Relaxed structures from a DFT study of the aqueous oxidation of the Si-Si bond of SiF3-Si(SiH3)3 (a cluster model of silicon) by peracetic acid; 3 further explicit waters, multistep oxidation

They can include metastable forms and fragments. Learned potentials proposed many of the starting structures.

The reactants' complex (2 C, 3 F, 19 H, 6 O and 5 Si atoms, singlet), relaxed in B3LYP-D4 in a continuum of water:
35
pbc="F F F"
F -1.218 -2.638 2.538
Si -0.679 -1.465 1.569
F 0.728 -1.075 2.237
F -1.67 -0.246 1.908
Si -0.631 -2.194 -0.63
Si -1.286 -4.447 -0.554
Si -2.203 -0.932 -1.849
Si 1.571 -1.981 -1.425
O 0.486 0.702 0.132
O 0.14 1.346 -1.091
C -0.553 2.493 -0.909
C -0.988 3.054 -2.227
O -0.795 2.966 0.182
O -0.229 2.35 2.862
O 2.94 1.32 0.585
O 2.458 1.935 3.161
H -1.315 -4.995 -1.935
H -0.326 -5.24 0.258
H -2.641 -4.568 0.043
H -3.393 -1.781 -2.117
H -2.633 0.265 -1.087
H -1.612 -0.512 -3.144
H 2.522 -1.896 -0.289
H 1.709 -0.782 -2.284
H 1.9 -3.186 -2.231
H 1.472 0.946 0.258
H -0.854 4.145 -2.211
H -2.062 2.837 -2.343
H -0.439 2.607 -3.064
H -0.728 1.547 3.079
H -0.374 2.471 1.898
H 3.501 0.53 0.543
H 2.874 1.553 1.551
H 2.845 2.762 3.485
H 1.483 2.108 3.1

The products' complex (2 C, 3 F, 19 H, 6 O and 5 Si atoms, singlet), relaxed in B3LYP-D4 in a continuum of water:
35
pbc="F F F"
F -3.354 -2.225 -0.076
Si -2.339 -0.953 0.083
F -2.737 -0.477 -1.514
F -2.046 -1.408 1.703
Si 0.602 -1.796 0.361
Si 2.404 -1.478 -1.126
Si 0.354 -4.114 0.675
Si 1.024 -0.773 2.439
O -0.762 -1.163 -0.353
O 0.047 3.049 0.366
C 1.029 2.46 -0.099
C 2.387 2.548 0.522
O 0.984 1.718 -1.184
O -1.306 1.513 -2.595
O -2.934 0.536 0.609
O -2.313 2.741 -0.55
H 3.273 -0.332 -0.758
H 3.252 -2.702 -1.12
H 1.899 -1.273 -2.51
H -0.814 -4.431 1.539
H 1.58 -4.652 1.327
H 0.173 -4.82 -0.623
H 0.5 0.619 2.427
H 2.49 -0.713 2.694
H 0.396 -1.507 3.569
H 0.095 1.685 -1.641
H 2.843 1.55 0.579
H 2.326 3.007 1.515
H 3.027 3.164 -0.131
H -1.776 0.665 -2.431
H -1.299 1.665 -3.552
H -1.38 2.922 -0.155
H -2.089 2.434 -1.483
H -2.636 1.888 -0.076
H -2.902 0.653 1.571

An intermediate (2 C, 3 F, 19 H, 6 O and 5 Si atoms, singlet), relaxed in B3LYP-D4 in a continuum of water:
35
pbc="F F F"
F 1.312 -0.494 -2.142
Si -0.162 -0.661 -1.261
F -0.581 0.862 -1.705
F -0.774 -1.684 -2.382
Si 1.048 -1.535 0.571
Si -0.219 -1.919 2.501
Si 1.807 -3.632 -0.168
Si 2.983 -0.319 1.092
O -1.557 -0.795 -0.168
O -2.841 -0.465 -0.785
C -3.36 0.685 -0.338
C -4.693 0.955 -0.971
O -2.818 1.412 0.476
O 1.16 3.247 -0.216
O -0.24 1.825 1.268
O 2.453 1.973 -1.969
H -1.295 -2.91 2.235
H -0.841 -0.676 3.024
H 0.647 -2.476 3.578
H 0.664 -4.512 -0.532
H 2.593 -4.319 0.893
H 2.679 -3.491 -1.366
H 2.683 1.061 1.552
H 3.887 -0.233 -0.085
H 3.716 -1.016 2.184
H 0.596 3.883 -0.691
H -4.62 1.901 -1.53
H -5.004 0.147 -1.644
H -5.436 1.088 -0.171
H 3.384 1.864 -1.715
H 0.536 2.633 0.389
H -1.152 1.604 0.959
H -0.346 2.246 2.135
H 1.685 2.689 -0.926
H 2.105 1.064 -2.095

A reactant or product on its own (3 F, 9 H, 1 O and 5 Si atoms, singlet), relaxed in B3LYP-D4 in a continuum of water:
18
pbc="F F F"
F -0.149 -3.193 2.212
Si -1.093 -2.06 1.628
F -2.364 -2.797 1.03
F -1.601 -1.205 2.865
O -0.356 -1.182 0.554
Si 0.184 0.191 -0.266
Si 2.497 -0.067 -0.584
Si -0.298 2.07 1.064
Si -0.968 0.273 -2.312
H 2.776 -1.293 -1.375
H 3.015 1.117 -1.318
H 3.19 -0.169 0.728
H 0.397 1.966 2.374
H -1.762 2.169 1.301
H 0.169 3.291 0.357
H -0.515 1.467 -3.072
H -0.69 -0.949 -3.111
H -2.432 0.371 -2.074
